Relaxed structures: Cmc21 BaMgF4(010) on Pbam PbZrO3(001)

3 cells of BaMgF4(010) on 1 of PbZrO3(001), with [001] along [100]; the film is strained by +2.0% and −4.2% in the plane and +1.0% along its normal. The learned potential PET-MAD placed the film on the substrate, for up to three pairs of terminations. DFT then relaxed up to 6 Å on each side of the interface, with the rest of the substrate held and the rest of the film rigid, and the same atoms of each slab alone.

The interface (18 Ba, 72 F, 18 Mg, 72 O, 24 Pb and 24 Zr atoms), relaxed in r2SCAN+rVV10:
228
Lattice="5.8805 0 0 0 11.8044 0 0 0 60.48" pbc="T T F"
Pb 1.123 1.361 7.874
Pb 4.069 4.543 7.882
Pb 1.805 7.257 7.889
Pb 4.75 10.448 7.888
O 4.814 0.945 8.012
O 1.878 4.953 8.013
O 3.997 6.843 8.015
O 1.06 10.867 8.014
O 0.334 2.697 9.694
O 3.272 3.201 9.692
O 2.614 8.608 9.694
O 5.556 9.095 9.688
Zr 4.384 1.483 9.979
Zr 1.443 4.419 9.979
O 5.875 5.896 10.047
Zr 4.435 7.383 9.978
Zr 1.496 10.324 9.979
O 2.944 11.802 10.05
O 2.935 5.903 10.517
O 5.878 11.8 10.518
O 4.551 1.85 12.042
O 1.608 4.05 12.042
O 4.275 7.749 12.041
O 1.337 9.956 12.042
Pb 1.174 1.439 12.054
Pb 4.113 4.468 12.054
Pb 1.763 7.347 12.056
Pb 4.701 10.369 12.056
O 0 0 13.706
O 2.94 5.902 13.706
O 2.94 0 13.913
O 0 5.902 13.913
Zr 4.36 1.469 14.093
Zr 1.42 4.433 14.093
Zr 4.46 7.371 14.093
Zr 1.52 10.335 14.093
O 0.182 2.816 14.358
O 3.122 3.086 14.358
O 2.759 8.718 14.358
O 5.699 8.989 14.358
O 4.705 1.11 16.144
Pb 1.231 1.52 16.144
Pb 4.172 4.382 16.144
O 1.764 4.792 16.144
O 4.116 7.013 16.144
Pb 1.709 7.422 16.144
Pb 4.649 10.284 16.144
O 1.176 10.694 16.144
O 0.182 2.816 17.93
O 3.122 3.086 17.93
O 2.759 8.718 17.93
O 5.699 8.989 17.93
Zr 4.36 1.469 18.195
Zr 1.42 4.433 18.195
Zr 4.46 7.371 18.195
Zr 1.52 10.335 18.195
O 2.94 0 18.376
O 0 5.902 18.376
O 0 0 18.583
O 2.94 5.902 18.583
Pb 1.189 1.45 20.241
O 4.562 1.858 20.241
O 1.622 4.045 20.241
Pb 4.129 4.452 20.241
Pb 1.752 7.352 20.241
O 4.259 7.76 20.241
O 1.319 9.947 20.241
Pb 4.692 10.354 20.241
O 0 0 21.898
O 2.94 5.902 21.898
O 2.94 0 22.106
O 0 5.902 22.106
Zr 4.36 1.469 22.286
Zr 1.42 4.433 22.286
Zr 4.46 7.371 22.286
Zr 1.52 10.335 22.286
O 0.182 2.816 22.551
O 3.122 3.086 22.551
O 2.759 8.718 22.551
O 5.699 8.989 22.551
O 4.705 1.11 24.337
Pb 1.231 1.52 24.337
Pb 4.172 4.382 24.337
O 1.764 4.792 24.337
O 4.116 7.013 24.337
Pb 1.709 7.422 24.337
Pb 4.649 10.284 24.337
O 1.176 10.694 24.337
O 3.11 3.065 26.06
O 2.783 8.748 26.056
O 0.152 2.814 26.152
O 5.739 8.978 26.163
O 2.922 0.017 26.416
Zr 4.355 1.466 26.381
Zr 1.427 4.418 26.361
Zr 4.447 7.391 26.371
Zr 1.524 10.334 26.383
O 5.868 5.891 26.605
O 2.937 5.897 26.797
O 5.878 11.795 26.877
O 1.64 3.962 28.382
Pb 4.219 4.526 28.436
O 4.229 7.805 28.398
Pb 1.277 1.285 28.546
O 4.21 1.633 28.489
Pb 1.671 7.301 28.498
O 1.717 10.199 28.505
Pb 4.611 10.46 28.612
O 0.024 5.914 29.952
O 2.952 5.883 29.961
O 0.013 0.002 30.193
Zr 1.387 4.382 30.279
Zr 4.493 7.403 30.323
O 5.846 8.897 30.417
Zr 4.342 1.571 30.47
O 0.007 2.946 30.494
Zr 1.55 10.234 30.487
O 2.948 11.799 30.835
O 2.99 3.13 30.867
O 2.844 8.618 30.864
F 4.55 6.339 32.453
F 1.409 5.626 32.628
F 4.67 1.71 32.677
F 4.407 9.834 32.842
F 1.309 10.084 32.762
F 1.611 2.01 33.236
Ba 3.225 3.934 33.303
Ba 2.773 7.95 33.445
Ba 3.017 11.785 33.639
Mg 5.858 5.941 33.957
F 0.168 7.888 34.133
Mg 5.801 9.857 34.117
Mg 5.878 1.972 34.2
F 5.726 3.972 34.168
F 5.798 0.003 34.507
F 4.166 6.014 35.074
F 4.113 2.039 35.161
F 4.261 9.681 35.325
F 1.249 5.903 35.539
F 1.337 9.82 35.547
F 1.097 2.04 35.833
F 2.877 0.019 36.54
F 2.895 3.973 36.577
Mg 2.945 5.919 36.648
F 2.816 7.864 36.631
Mg 2.923 2.014 36.7
Mg 2.943 9.829 36.718
Ba 0.171 0.021 37.513
Ba 0.185 3.963 37.548
Ba 0.164 7.887 37.499
F 4.441 1.987 37.88
F 4.441 5.922 37.88
F 4.441 9.857 37.88
F 1.767 1.989 38.265
F 1.767 5.924 38.265
F 1.767 9.859 38.265
F 4.709 0.018 39.814
F 4.709 3.953 39.814
F 4.709 7.888 39.814
F 1.502 0.018 40.2
F 1.502 3.953 40.2
F 1.502 7.888 40.2
Ba 3.124 1.987 40.535
Ba 3.124 5.921 40.535
Ba 3.124 9.856 40.535
Mg 5.867 0.019 41.391
Mg 5.867 3.954 41.391
Mg 5.867 7.889 41.391
F 5.816 1.986 41.523
F 5.816 5.921 41.523
F 5.816 9.856 41.523
F 4.082 0.022 42.31
F 4.082 3.957 42.31
F 4.082 7.891 42.31
F 1.141 0.02 42.96
F 1.141 3.955 42.96
F 1.141 7.89 42.96
F 2.876 1.988 43.747
F 2.876 5.923 43.747
F 2.876 9.858 43.747
Mg 2.927 0.021 43.879
Mg 2.927 3.956 43.879
Mg 2.927 7.891 43.879
Ba 0.183 1.989 44.733
Ba 0.183 5.923 44.733
Ba 0.183 9.858 44.733
F 4.441 0.02 45.071
F 4.441 3.954 45.071
F 4.441 7.889 45.071
F 1.767 0.022 45.455
F 1.767 3.957 45.455
F 1.767 7.891 45.455
F 4.709 1.986 47.005
F 4.709 5.921 47.005
F 4.709 9.855 47.005
F 1.502 1.986 47.391
F 1.502 5.921 47.391
F 1.502 9.855 47.391
Ba 3.124 0.019 47.726
Ba 3.124 3.954 47.726
Ba 3.124 7.889 47.726
Mg 5.87 1.986 48.578
Mg 5.87 5.921 48.578
Mg 5.87 9.856 48.578
F 5.812 0.018 48.732
F 5.812 3.953 48.732
F 5.812 7.888 48.732
F 4.115 1.987 49.554
F 4.115 5.922 49.554
F 4.115 9.856 49.554
F 1.218 1.984 50.09
F 1.218 5.919 50.09
F 1.218 9.854 50.09
F 2.9 0.02 50.995
F 2.9 3.954 50.995
F 2.9 7.889 50.995
Mg 2.955 1.987 51.191
Mg 2.955 5.922 51.191
Mg 2.955 9.857 51.191
Ba 0.187 0.019 51.751
Ba 0.187 3.954 51.751
Ba 0.187 7.889 51.751
F 4.53 1.986 52.283
F 4.53 5.921 52.283
F 4.53 9.855 52.283
F 1.634 1.989 52.628
F 1.634 5.923 52.628
F 1.634 9.858 52.628

The strained slab of Cmc21 BaMgF4(010) alone (18 Ba, 72 F and 18 Mg atoms), relaxed in r2SCAN+rVV10:
108
Lattice="5.8805 0 0 0 11.8044 0 0 0 33.6" pbc="T T F"
F 4.581 1.974 6.808
F 4.581 5.908 6.808
F 4.581 9.843 6.808
F 1.602 1.971 7.14
F 1.602 5.906 7.14
F 1.602 9.841 7.14
Ba 3.134 0.004 7.691
Ba 3.134 3.939 7.691
Ba 3.134 7.874 7.691
Mg 0.029 1.971 8.235
Mg 0.029 5.906 8.235
Mg 0.029 9.841 8.235
F 5.859 0.003 8.438
F 5.859 3.938 8.438
F 5.859 7.873 8.438
F 4.183 1.97 9.352
F 4.183 5.905 9.352
F 4.183 9.839 9.352
F 1.202 1.972 9.865
F 1.202 5.907 9.865
F 1.202 9.841 9.865
F 2.889 0.003 10.694
F 2.889 3.937 10.694
F 2.889 7.872 10.694
Mg 2.946 1.97 10.861
Mg 2.946 5.905 10.861
Mg 2.946 9.84 10.861
Ba 0.188 0.003 11.67
Ba 0.188 3.938 11.67
Ba 0.188 7.873 11.67
F 4.456 1.97 12.044
F 4.456 5.904 12.044
F 4.456 9.839 12.044
F 1.783 1.972 12.429
F 1.783 5.907 12.429
F 1.783 9.841 12.429
F 4.724 0.001 13.979
F 4.724 3.936 13.979
F 4.724 7.871 13.979
F 1.518 0.001 14.365
F 1.518 3.936 14.365
F 1.518 7.871 14.365
Ba 3.14 1.969 14.699
Ba 3.14 5.904 14.699
Ba 3.14 9.839 14.699
Mg 0.003 0.002 15.556
Mg 0.003 3.937 15.556
Mg 0.003 7.872 15.556
F 5.831 1.969 15.687
F 5.831 5.904 15.687
F 5.831 9.839 15.687
F 4.098 0.004 16.474
F 4.098 3.939 16.474
F 4.098 7.874 16.474
F 1.157 0.003 17.125
F 1.157 3.938 17.125
F 1.157 7.873 17.125
F 2.892 1.971 17.911
F 2.892 5.906 17.911
F 2.892 9.841 17.911
Mg 2.942 0.004 18.043
Mg 2.942 3.939 18.043
Mg 2.942 7.874 18.043
Ba 0.199 1.971 18.898
Ba 0.199 5.906 18.898
Ba 0.199 9.841 18.898
F 4.456 0.002 19.235
F 4.456 3.937 19.235
F 4.456 7.872 19.235
F 1.783 0.004 19.619
F 1.783 3.939 19.619
F 1.783 7.874 19.619
F 4.724 1.969 21.169
F 4.724 5.903 21.169
F 4.724 9.838 21.169
F 1.518 1.969 21.555
F 1.518 5.903 21.555
F 1.518 9.838 21.555
Ba 3.14 0.002 21.89
Ba 3.14 3.937 21.89
Ba 3.14 7.871 21.89
Mg 0.006 1.969 22.742
Mg 0.006 5.904 22.742
Mg 0.006 9.838 22.742
F 5.828 0.001 22.896
F 5.828 3.936 22.896
F 5.828 7.871 22.896
F 4.131 1.97 23.718
F 4.131 5.904 23.718
F 4.131 9.839 23.718
F 1.233 1.967 24.254
F 1.233 5.901 24.254
F 1.233 9.836 24.254
F 2.916 0.002 25.159
F 2.916 3.937 25.159
F 2.916 7.872 25.159
Mg 2.971 1.97 25.355
Mg 2.971 5.904 25.355
Mg 2.971 9.839 25.355
Ba 0.203 0.002 25.915
Ba 0.203 3.937 25.915
Ba 0.203 7.872 25.915
F 4.546 1.969 26.447
F 4.546 5.903 26.447
F 4.546 9.838 26.447
F 1.65 1.971 26.792
F 1.65 5.906 26.792
F 1.65 9.841 26.792

The interface (18 Ba, 72 F, 18 Mg, 72 O, 24 Pb and 24 Zr atoms), relaxed in r2SCAN+rVV10:
228
Lattice="5.8805 0 0 0 11.8044 0 0 0 60.48" pbc="T T F"
Pb 0.816 1.592 7.765
Pb 3.758 4.315 7.764
Pb 1.85 7.668 8.107
O 4.185 7.847 8.069
O 1.24 9.854 8.068
Pb 4.792 10.034 8.101
O 4.606 2.264 8.231
O 1.671 3.641 8.23
O 0.28 0.316 9.658
O 3.228 5.578 9.663
O 0.258 6.092 9.899
O 3.192 11.617 9.896
Zr 4.489 7.271 10.034
Zr 1.544 10.436 10.033
Zr 4.364 1.495 10.168
Zr 1.427 4.406 10.168
O 2.529 8.52 10.173
O 5.467 9.186 10.173
O 2.973 2.888 10.675
O 0.034 3.013 10.672
O 4.12 7.146 12.098
O 1.182 10.557 12.097
O 4.71 1.018 12.177
Pb 1.242 1.542 12.155
Pb 4.179 4.365 12.155
O 1.774 4.884 12.178
Pb 1.685 7.46 12.166
Pb 4.629 10.252 12.168
O 0.182 2.816 13.939
O 3.122 3.086 13.939
O 2.759 8.718 13.939
O 5.699 8.989 13.939
Zr 4.36 1.469 14.204
Zr 1.42 4.433 14.204
Zr 4.46 7.371 14.204
Zr 1.52 10.335 14.204
O 2.94 0 14.385
O 0 5.902 14.385
O 0 0 14.592
O 2.94 5.902 14.592
Pb 1.189 1.45 16.25
O 4.562 1.858 16.25
O 1.622 4.045 16.25
Pb 4.129 4.452 16.25
Pb 1.752 7.352 16.25
O 4.259 7.76 16.25
O 1.319 9.947 16.25
Pb 4.692 10.354 16.25
O 0 0 17.907
O 2.94 5.902 17.907
O 2.94 0 18.114
O 0 5.902 18.114
Zr 4.36 1.469 18.295
Zr 1.42 4.433 18.295
Zr 4.46 7.371 18.295
Zr 1.52 10.335 18.295
O 0.182 2.816 18.56
O 3.122 3.086 18.56
O 2.759 8.718 18.56
O 5.699 8.989 18.56
O 4.705 1.11 20.346
Pb 1.231 1.52 20.346
Pb 4.172 4.382 20.346
O 1.764 4.792 20.346
O 4.116 7.013 20.346
Pb 1.709 7.422 20.346
Pb 4.649 10.284 20.346
O 1.176 10.694 20.346
O 0.182 2.816 22.132
O 3.122 3.086 22.132
O 2.759 8.718 22.132
O 5.699 8.989 22.132
Zr 4.36 1.469 22.397
Zr 1.42 4.433 22.397
Zr 4.46 7.371 22.397
Zr 1.52 10.335 22.397
O 2.94 0 22.578
O 0 5.902 22.578
O 0 0 22.785
O 2.94 5.902 22.785
Pb 1.189 1.45 24.443
O 4.562 1.858 24.443
O 1.622 4.045 24.443
Pb 4.129 4.452 24.443
Pb 1.752 7.352 24.443
O 4.259 7.76 24.443
O 1.319 9.947 24.443
Pb 4.692 10.354 24.443
O 0 0 26.1
O 2.94 5.902 26.1
O 0.009 5.889 26.202
O 2.931 0.061 26.353
Zr 4.405 1.49 26.486
Zr 1.416 4.443 26.473
Zr 4.46 7.359 26.471
Zr 1.537 10.34 26.481
O 0.244 2.77 26.672
O 3.142 3.092 26.819
O 2.853 8.789 26.812
O 5.805 8.913 26.818
O 4.378 6.893 28.489
O 1.24 10.817 28.504
O 4.768 1.327 28.617
Pb 1.373 1.588 28.564
O 1.528 4.597 28.588
Pb 1.465 7.498 28.602
Pb 4.562 10.241 28.61
Pb 4.162 4.245 28.719
O 2.91 8.843 30.022
O 5.869 8.831 30.054
O 3.018 2.969 30.38
Zr 4.339 7.33 30.39
Zr 1.515 10.387 30.435
Zr 4.422 1.39 30.597
Zr 1.433 4.49 30.585
O 2.963 11.77 30.562
O 2.912 5.957 30.709
O 0.054 2.928 30.872
O 0.036 6.042 30.917
O 5.806 11.584 30.998
F 1.612 9.303 32.551
F 4.361 8.594 32.736
F 1.727 4.641 32.788
F 4.255 1.252 32.867
F 1.475 1.015 32.955
F 4.567 4.979 33.342
Ba 0.32 6.894 33.354
Ba 5.722 10.92 33.558
Ba 0.072 2.941 33.765
Mg 2.925 8.907 34.061
Mg 2.869 1.02 34.226
F 3.109 10.854 34.237
Mg 2.949 4.938 34.302
F 2.792 6.936 34.268
F 2.875 2.969 34.623
F 1.225 8.973 35.17
F 1.179 5.009 35.262
F 1.332 0.843 35.436
F 4.294 0.979 35.645
F 4.184 8.872 35.653
F 4.045 5.006 35.937
F 5.825 2.985 36.643
F 5.841 6.94 36.688
F 5.765 10.829 36.736
Mg 0.01 0.988 36.826
Mg 5.87 4.984 36.803
Mg 0.009 8.882 36.751
Ba 3.118 2.989 37.619
Ba 3.13 6.93 37.649
Ba 3.11 10.851 37.604
F 1.506 1.018 37.986
F 1.506 4.953 37.986
F 1.506 8.888 37.986
F 4.713 1.021 38.37
F 4.713 4.955 38.37
F 4.713 8.89 38.37
F 1.774 2.985 39.92
F 1.774 6.92 39.92
F 1.774 10.854 39.92
F 4.448 2.985 40.306
F 4.448 6.919 40.306
F 4.448 10.854 40.306
Ba 0.189 1.018 40.641
Ba 0.189 4.953 40.641
Ba 0.189 8.887 40.641
Mg 2.933 2.985 41.497
Mg 2.933 6.92 41.497
Mg 2.933 10.855 41.497
F 2.881 1.018 41.629
F 2.881 4.953 41.629
F 2.881 8.887 41.629
F 1.147 2.988 42.415
F 1.147 6.923 42.415
F 1.147 10.857 42.415
F 4.087 2.987 43.066
F 4.087 6.921 43.066
F 4.087 10.856 43.066
F 5.822 1.02 43.852
F 5.822 4.955 43.852
F 5.822 8.889 43.852
Mg 5.873 2.988 43.984
Mg 5.873 6.923 43.984
Mg 5.873 10.857 43.984
Ba 3.129 1.02 44.839
Ba 3.129 4.955 44.839
Ba 3.129 8.89 44.839
F 1.506 2.986 45.177
F 1.506 6.921 45.177
F 1.506 10.855 45.177
F 4.713 2.988 45.561
F 4.713 6.923 45.561
F 4.713 10.858 45.561
F 1.774 1.017 47.111
F 1.774 4.952 47.111
F 1.774 8.887 47.111
F 4.448 1.017 47.497
F 4.448 4.952 47.497
F 4.448 8.887 47.497
Ba 0.189 2.985 47.831
Ba 0.189 6.92 47.831
Ba 0.189 10.855 47.831
Mg 2.936 1.018 48.683
Mg 2.936 4.952 48.683
Mg 2.936 8.887 48.683
F 2.878 2.985 48.837
F 2.878 6.92 48.837
F 2.878 10.854 48.837
F 1.181 1.018 49.66
F 1.181 4.953 49.66
F 1.181 8.888 49.66
F 4.163 1.015 50.195
F 4.163 4.95 50.195
F 4.163 8.885 50.195
F 5.846 2.986 51.101
F 5.846 6.921 51.101
F 5.846 10.855 51.101
Mg 0.02 1.018 51.296
Mg 0.02 4.953 51.296
Mg 0.02 8.888 51.296
Ba 3.133 2.985 51.856
Ba 3.133 6.92 51.856
Ba 3.133 10.855 51.856
F 1.595 1.017 52.389
F 1.595 4.952 52.389
F 1.595 8.887 52.389
F 4.58 1.02 52.733
F 4.58 4.955 52.733
F 4.58 8.89 52.733

The interface (18 Ba, 72 F, 18 Mg, 72 O, 24 Pb and 24 Zr atoms), relaxed in r2SCAN+rVV10:
228
Lattice="5.8805 0 0 0 11.8044 0 0 0 60.48" pbc="T T F"
O 5.832 8.959 7.641
O 0.055 2.835 7.653
O 2.994 3.064 7.655
O 2.888 8.742 7.651
O 2.938 0.002 7.928
O 5.872 5.895 7.933
Zr 4.312 1.585 7.955
Zr 1.372 4.317 7.957
Zr 4.505 7.492 7.955
Zr 1.564 10.216 7.958
O 2.937 5.903 8.238
O 0.001 11.802 8.238
Pb 4.201 4.589 9.75
Pb 1.255 1.322 9.753
Pb 1.68 7.224 9.762
Pb 4.617 10.495 9.769
O 4.401 1.775 9.895
O 1.453 4.12 9.896
O 4.426 7.681 9.895
O 1.484 10.019 9.897
O 0.002 0 11.492
O 2.937 5.905 11.489
O 5.878 5.901 11.831
O 2.945 11.802 11.828
Zr 4.368 1.481 11.971
Zr 1.427 4.426 11.97
Zr 4.452 7.381 11.97
Zr 1.513 10.328 11.971
O 0.182 2.816 12.228
O 3.122 3.086 12.228
O 2.759 8.718 12.228
O 5.699 8.989 12.228
O 4.705 1.11 14.014
Pb 1.231 1.52 14.014
Pb 4.172 4.382 14.014
O 1.764 4.792 14.014
O 4.116 7.013 14.014
Pb 1.709 7.422 14.014
Pb 4.649 10.284 14.014
O 1.176 10.694 14.014
O 0.182 2.816 15.8
O 3.122 3.086 15.8
O 2.759 8.718 15.8
O 5.699 8.989 15.8
Zr 4.36 1.469 16.065
Zr 1.42 4.433 16.065
Zr 4.46 7.371 16.065
Zr 1.52 10.335 16.065
O 2.94 0 16.245
O 0 5.902 16.245
O 0 0 16.452
O 2.94 5.902 16.452
Pb 1.189 1.45 18.11
O 4.562 1.858 18.11
O 1.622 4.045 18.11
Pb 4.129 4.452 18.11
Pb 1.752 7.352 18.11
O 4.259 7.76 18.11
O 1.319 9.947 18.11
Pb 4.692 10.354 18.11
O 0 0 19.768
O 2.94 5.902 19.768
O 2.94 0 19.975
O 0 5.902 19.975
Zr 4.36 1.469 20.156
Zr 1.42 4.433 20.156
Zr 4.46 7.371 20.156
Zr 1.52 10.335 20.156
O 0.182 2.816 20.421
O 3.122 3.086 20.421
O 2.759 8.718 20.421
O 5.699 8.989 20.421
O 4.705 1.11 22.207
Pb 1.231 1.52 22.207
Pb 4.172 4.382 22.207
O 1.764 4.792 22.207
O 4.116 7.013 22.207
Pb 1.709 7.422 22.207
Pb 4.649 10.284 22.207
O 1.176 10.694 22.207
O 0.182 2.816 23.993
O 3.122 3.086 23.993
O 2.759 8.718 23.993
O 5.699 8.989 23.993
Zr 4.36 1.469 24.258
Zr 1.42 4.433 24.258
Zr 4.46 7.371 24.258
Zr 1.52 10.335 24.258
O 2.94 0 24.438
O 0 5.902 24.438
O 0 0 24.645
O 2.94 5.902 24.645
Pb 1.169 1.468 26.332
O 4.581 1.851 26.335
O 1.597 4.026 26.322
Pb 4.115 4.442 26.325
Pb 1.79 7.361 26.262
O 4.269 7.703 26.3
O 1.305 9.997 26.29
Pb 4.724 10.361 26.254
O 2.828 5.957 27.888
O 5.737 11.685 27.953
O 2.846 0.15 28.293
Zr 1.572 10.311 28.347
Zr 4.395 1.471 28.412
Zr 1.462 4.399 28.401
O 5.66 5.643 28.43
Zr 4.428 7.397 28.373
O 3.333 3.246 28.598
O 2.823 8.748 28.556
O 5.785 8.896 28.593
O 0.402 2.607 28.656
Pb 4.821 10.373 30.234
Pb 4.269 4.633 30.279
O 1.939 4.938 30.324
O 1.107 10.85 30.258
O 4 6.967 30.362
O 4.793 0.979 30.454
Pb 1.195 1.337 30.465
Pb 1.788 7.149 30.561
F 5.78 2.838 32.782
F 5.73 10.368 32.755
F 5.739 6.462 32.87
F 2.651 6.525 33.1
Ba 4.293 0.732 33.17
F 2.713 2.729 33.159
F 2.764 10.467 33.18
Ba 4.256 8.479 33.664
Ba 4.218 4.606 33.903
F 1.084 0.671 34.187
Mg 1.148 10.505 34.235
Mg 1.141 2.638 34.271
Mg 1.146 6.543 34.309
F 1.12 8.517 34.43
F 1.092 4.594 34.641
F 5.264 2.523 35.304
F 5.269 10.535 35.276
F 5.328 6.613 35.4
F 2.399 6.567 35.848
F 2.306 2.583 35.893
F 2.252 10.521 35.906
F 4.05 4.577 36.693
F 4.014 8.548 36.701
F 4.006 0.644 36.819
Mg 4.077 10.519 36.833
Mg 4.081 2.573 36.863
Mg 4.089 6.581 36.897
Ba 1.329 0.646 37.707
Ba 1.334 4.578 37.696
Ba 1.33 8.542 37.69
F 5.593 2.62 38.053
F 5.593 6.555 38.053
F 5.593 10.49 38.053
F 2.919 2.622 38.437
F 2.919 6.557 38.437
F 2.919 10.492 38.437
F 5.861 0.652 39.987
F 5.861 4.586 39.987
F 5.861 8.521 39.987
F 2.655 0.652 40.373
F 2.655 4.586 40.373
F 2.655 8.521 40.373
Ba 4.277 2.619 40.708
Ba 4.277 6.554 40.708
Ba 4.277 10.489 40.708
Mg 1.14 0.652 41.564
Mg 1.14 4.587 41.564
Mg 1.14 8.522 41.564
F 1.088 2.619 41.696
F 1.088 6.554 41.696
F 1.088 10.489 41.696
F 5.234 0.655 42.482
F 5.234 4.59 42.482
F 5.234 8.524 42.482
F 2.294 0.653 43.133
F 2.294 4.588 43.133
F 2.294 8.523 43.133
F 4.029 2.622 43.919
F 4.029 6.556 43.919
F 4.029 10.491 43.919
Mg 4.079 0.654 44.052
Mg 4.079 4.589 44.052
Mg 4.079 8.524 44.052
Ba 1.336 2.622 44.906
Ba 1.336 6.556 44.906
Ba 1.336 10.491 44.906
F 5.593 0.653 45.244
F 5.593 4.587 45.244
F 5.593 8.522 45.244
F 2.919 0.655 45.628
F 2.919 4.59 45.628
F 2.919 8.524 45.628
F 5.861 2.619 47.178
F 5.861 6.554 47.178
F 5.861 10.489 47.178
F 2.655 2.619 47.564
F 2.655 6.554 47.564
F 2.655 10.489 47.564
Ba 4.277 0.652 47.898
Ba 4.277 4.587 47.898
Ba 4.277 8.522 47.898
Mg 1.142 2.619 48.751
Mg 1.142 6.554 48.751
Mg 1.142 10.489 48.751
F 1.085 0.652 48.905
F 1.085 4.586 48.905
F 1.085 8.521 48.905
F 5.268 2.62 49.727
F 5.268 6.555 49.727
F 5.268 10.489 49.727
F 2.37 2.617 50.263
F 2.37 6.552 50.263
F 2.37 10.486 50.263
F 4.052 0.653 51.168
F 4.052 4.587 51.168
F 4.052 8.522 51.168
Mg 4.108 2.62 51.363
Mg 4.108 6.555 51.363
Mg 4.108 10.49 51.363
Ba 1.339 0.652 51.923
Ba 1.339 4.587 51.923
Ba 1.339 8.522 51.923
F 5.683 2.619 52.456
F 5.683 6.554 52.456
F 5.683 10.489 52.456
F 2.787 2.622 52.8
F 2.787 6.556 52.8
F 2.787 10.491 52.8
